Relaxed structures from a DFT study of a free-standing (0001) film of 8 cation layers cut from α (corundum, R-3c) Al2O3; indexed on a 4.8 × 4.8 × 13.0 Å cell, with 1 × (O added as a peroxide) on each face per 20 Å² cell

They can include metastable forms, forms that only their symmetry keeps from distorting, and reference structures, such as a clean host or a free molecule. Many lattices were held, and may come from another functional. Learned potentials proposed many of the starting structures, and made any amorphous part.

A film (16 Al and 26 O atoms), relaxed in r2SCAN+rVV10:
42
Lattice="4.7496 0 0 2.3748 4.1133 0 0 0 32" pbc="T T F"
O 1.412 0.035 7.003
Al 7.004 4.08 7.898
O 1.539 2.626 8.439
O 3.838 1.377 8.457
O 3.959 4.111 8.524
Al 4.758 2.65 9.342
Al 2.388 1.404 9.618
O 5.498 1.456 10.597
O 3.28 2.734 10.592
O 5.451 4.009 10.586
Al 7.107 4.11 11.438
Al 4.738 2.752 11.927
O 4.013 1.264 12.755
O 6.384 2.858 12.757
O 3.815 4.112 12.765
Al 2.364 1.374 13.594
Al 4.741 0.005 14.081
O 3.093 0.116 14.919
O 0.91 1.377 14.919
O 3.092 2.635 14.919
Al 4.74 2.748 15.761
Al 2.365 1.377 16.238
O 4.013 1.49 17.081
O 6.195 2.748 17.081
O 4.012 4.009 17.081
Al 4.739 0.006 17.919
Al 4.74 2.751 18.406
O 3.289 0.013 19.235
O 5.47 1.266 19.242
O 3.092 2.861 19.245
Al 2.366 1.373 20.072
Al 4.746 0.014 20.562
O 1.652 0.116 21.414
O 3.824 1.391 21.408
O 1.606 2.669 21.403
Al 4.715 2.721 22.382
Al 2.345 1.475 22.657
O 3.144 0.013 23.476
O 3.265 2.747 23.543
O 5.563 1.498 23.561
Al 0.098 0.045 24.102
O 5.69 4.09 24.997
